Relaxed point defects in YCaGaGeO6 (Pm)

Each is one defect in a periodic cell, named by the atoms that it adds and removes. Nearby atoms may have rearranged, and its site needn't be the most stable one. Unless it was free, the lattice is the bulk crystal's, which may come from another functional.

One interstitial H atom (Ca8Ga8Ge8HO48Y8, charge +1), loosely relaxed in r2SCAN+rVV10:
81
Lattice="-10.5252 0 0.0006 -5.2563 7.4678 5.4126 5.2563 7.4678 -5.4126" pbc="T T T"
Y -5.349 7.475 -5.096
Y -0.071 7.473 -5.107
O -1.507 5.923 -3.82
O -6.762 5.951 -3.811
O -6.762 9 -3.811
O -1.507 9.03 -3.82
O -4.824 7.475 -2.809
O 0.403 7.477 -2.834
Ge -5.285 5.603 -2.694
Ge -0.029 5.601 -2.699
Ge -5.284 9.347 -2.692
Ge -0.029 9.351 -2.698
O -5.805 3.725 -2.607
O -0.529 3.735 -2.603
O -5.806 11.222 -2.605
O -0.529 11.217 -2.602
Ca -7.861 7.474 -2.46
Ca -2.562 7.476 -2.484
O -3.73 5.246 -1.673
O 1.506 5.254 -1.669
O -3.727 9.705 -1.674
O 1.509 9.696 -1.67
O -6.29 5.936 -1.139
O -1.049 5.966 -1.137
O -6.289 9.012 -1.139
O -1.047 8.987 -1.136
Ca -5.265 3.716 -0.262
Ca 0.055 3.715 -0.275
Ca -5.264 11.235 -0.261
Ca 0.057 11.233 -0.274
Ga -2.644 1.851 -0.063
Ga -2.638 5.475 -0.095
Ga -7.927 5.594 -0.062
O -8.343 7.474 -0.12
O -3.123 7.476 -0.069
Ga -7.926 9.354 -0.062
Ga -2.638 9.482 -0.098
Ga -2.644 13.102 -0.065
Ga -7.924 1.878 -0.033
Ga -7.923 13.07 -0.031
O -7.532 3.741 0.125
O -2.204 3.683 0.131
O -7.531 11.207 0.127
O -2.201 11.271 0.133
Y -10.543 7.476 0.27
Y -5.454 7.473 0.287
H -2.686 7.492 0.801
O -4.208 5.264 1.134
O -4.206 9.689 1.136
O -9.483 2.201 1.181
O -4.215 2.187 1.167
O -9.503 5.301 1.152
O -9.504 9.647 1.152
O -9.482 12.749 1.181
O -4.213 12.766 1.166
O -6.757 5.936 1.59
O -1.545 5.975 1.571
O -6.757 9.012 1.589
O -1.548 8.967 1.571
Y -7.994 3.765 2.341
Y -7.996 11.184 2.342
Y -2.742 3.726 2.35
Y -2.741 11.227 2.351
O -10.11 7.473 2.542
O -4.775 7.475 2.492
Ge -10.557 5.615 2.706
Ge -5.255 5.618 2.703
Ge -10.557 9.332 2.705
Ge -5.255 9.331 2.702
Ca -7.851 7.476 2.959
Ca -13.072 7.47 3.114
O -9.002 5.254 3.73
O -3.72 5.259 3.734
O -9.003 9.694 3.731
O -3.72 9.691 3.732
O -11.544 5.966 4.282
O -6.257 5.99 4.258
O -11.544 8.983 4.281
O -6.256 8.963 4.26
O -13.654 7.475 5.347
O -8.392 7.476 5.282

One interstitial H atom (Ca8Ga8Ge8HO48Y8, charge -1), loosely relaxed in r2SCAN+rVV10:
81
Lattice="-10.5252 0 0.0006 -5.2563 7.4678 5.4126 5.2563 7.4678 -5.4126" pbc="T T T"
Y -0.002 7.443 -5.105
Y -5.407 7.494 -5.061
O -1.883 8.444 -4.199
O -1.521 5.835 -3.8
O -6.764 5.909 -3.772
O -6.753 9.028 -3.763
H -1.309 9.118 -3.66
O 0.456 7.361 -2.846
O -4.796 7.463 -2.818
Ge -5.253 5.602 -2.674
Ge 0.009 5.569 -2.69
Ge -5.239 9.34 -2.683
O -5.749 3.746 -2.578
O -0.522 3.726 -2.6
Ge 0.013 9.36 -2.566
O -5.767 11.211 -2.555
O -0.541 11.386 -2.504
Ca -7.841 7.471 -2.438
Ca -2.533 7.378 -2.335
O -3.703 5.248 -1.662
O -3.666 9.677 -1.69
O 1.564 5.187 -1.646
O 1.582 9.681 -1.644
O -6.258 5.937 -1.12
O -0.985 5.934 -1.104
O -6.234 8.996 -1.111
O -0.981 8.926 -0.895
Ca 0.053 3.757 -0.268
Ga -8.023 1.816 -0.171
Ca -5.204 3.706 -0.238
Ca -5.259 11.21 -0.237
Ca 0.064 11.214 -0.239
Ga -2.618 1.893 -0.073
O -8.357 7.455 -0.13
O -3.136 7.451 -0.056
Ga -7.944 13.105 -0.074
Ga -7.874 5.566 -0.038
Ga -2.633 5.591 -0.022
Ga -7.89 9.331 -0.031
Ga -2.625 9.323 -0.012
Ga -2.611 13.069 -0.048
O -2.176 3.755 0.11
O -7.528 11.207 0.118
O -2.204 11.212 0.112
O -7.464 3.668 0.191
Y -10.539 7.435 0.34
Y -5.334 7.454 0.288
O -4.093 2.196 1.099
O -4.209 9.677 1.145
O -9.519 2.219 1.154
O -9.443 5.264 1.193
O -4.194 5.275 1.164
O -9.475 9.637 1.171
O -4.185 12.713 1.154
O -9.476 12.756 1.18
O -11.982 5.909 1.609
O -6.757 5.975 1.581
O -6.756 9.031 1.598
O -12.049 9.055 1.692
Y -2.715 3.702 2.318
Y -7.977 11.223 2.324
Y -2.675 11.211 2.32
Y -7.963 3.772 2.383
O -4.821 7.495 2.507
O -10.066 7.457 2.583
Ge -10.52 5.596 2.745
Ge -5.249 5.65 2.741
Ge -10.518 9.333 2.74
Ge -5.26 9.35 2.702
Ca -13.1 7.429 2.895
Ca -7.811 7.488 2.979
O -3.686 5.203 3.707
O -8.944 9.689 3.71
O -3.727 9.754 3.691
O -8.974 5.252 3.757
O -11.52 5.968 4.306
O -6.26 6.053 4.305
O -11.492 8.982 4.287
O -6.241 9 4.275
O -13.888 7.413 5.022
O -8.317 7.465 5.308

One interstitial H atom (Ca8Ga8Ge8HO48Y8, atomic moments summing to 0.9 μB), loosely relaxed in r2SCAN+rVV10:
81
Lattice="-10.5252 0 0.0006 -5.2563 7.4678 5.4126 5.2563 7.4678 -5.4126" pbc="T T T"
Y -0.028 7.435 -5.105
Y -5.376 7.461 -5.095
O -1.66 8.921 -3.981
O -6.765 5.899 -3.794
O -1.494 5.954 -3.809
O -6.777 9.014 -3.785
O -4.812 7.459 -2.858
O 0.5 7.384 -2.833
Ge -5.258 5.599 -2.699
Ge 0.004 5.568 -2.685
Ge -5.263 9.323 -2.686
O -5.763 3.725 -2.596
O -0.54 3.727 -2.594
O -5.782 11.19 -2.563
O -0.548 11.24 -2.572
Ge 0.136 9.268 -2.517
Ca -7.781 7.44 -2.406
Ca -2.549 7.464 -2.398
O -3.712 5.252 -1.679
O -3.689 9.669 -1.686
O 1.554 5.178 -1.645
O -8.852 9.697 -1.61
O -6.246 5.937 -1.126
O -0.995 5.942 -1.114
O -6.219 8.961 -1.1
O -0.996 8.906 -0.99
Ca 0.007 3.744 -0.251
Ca -5.151 3.772 -0.309
Ca -5.23 11.178 -0.244
Ca 0.035 11.197 -0.235
Ga -8.036 1.842 -0.149
O -8.366 7.442 -0.116
O -3.141 7.449 -0.098
Ga -2.647 1.86 -0.049
Ga -7.883 5.563 -0.038
Ga -2.631 5.605 -0.046
Ga -7.865 9.32 0
Ga -2.636 9.308 -0.009
Ga -2.64 13.046 -0.037
Ga -7.917 13.061 -0.039
O -2.246 3.739 0.099
O -2.23 11.181 0.122
O -7.443 3.687 0.161
O -7.478 11.2 0.178
Y -5.325 7.441 0.331
Y -10.553 7.425 0.356
O -4.199 2.175 1.115
O -9.513 2.204 1.153
H -6.357 2.237 1.196
O -9.468 5.255 1.188
O -4.204 5.286 1.172
O -9.483 9.627 1.176
O -4.221 9.643 1.172
O -9.474 12.73 1.172
O -4.199 12.702 1.166
O -12.014 5.892 1.613
O -6.769 5.935 1.6
O -6.768 8.997 1.617
O -12.043 8.998 1.658
Y -2.715 3.736 2.314
Y -2.695 11.191 2.332
Y -8.012 3.762 2.371
Y -7.996 11.195 2.352
O -10.081 7.442 2.593
O -4.833 7.464 2.579
Ge -10.536 5.583 2.744
Ge -5.278 5.589 2.735
Ge -10.538 9.313 2.736
Ge -5.283 9.327 2.716
Ca -13.103 7.42 2.955
Ca -7.826 7.456 2.981
O -3.718 5.203 3.742
O -8.982 9.676 3.729
O -3.746 9.719 3.711
O -8.991 5.236 3.76
O -11.533 5.946 4.299
O -6.275 5.962 4.31
O -11.533 8.958 4.292
O -6.265 8.986 4.289
O -13.734 7.441 5.223
O -8.356 7.445 5.298
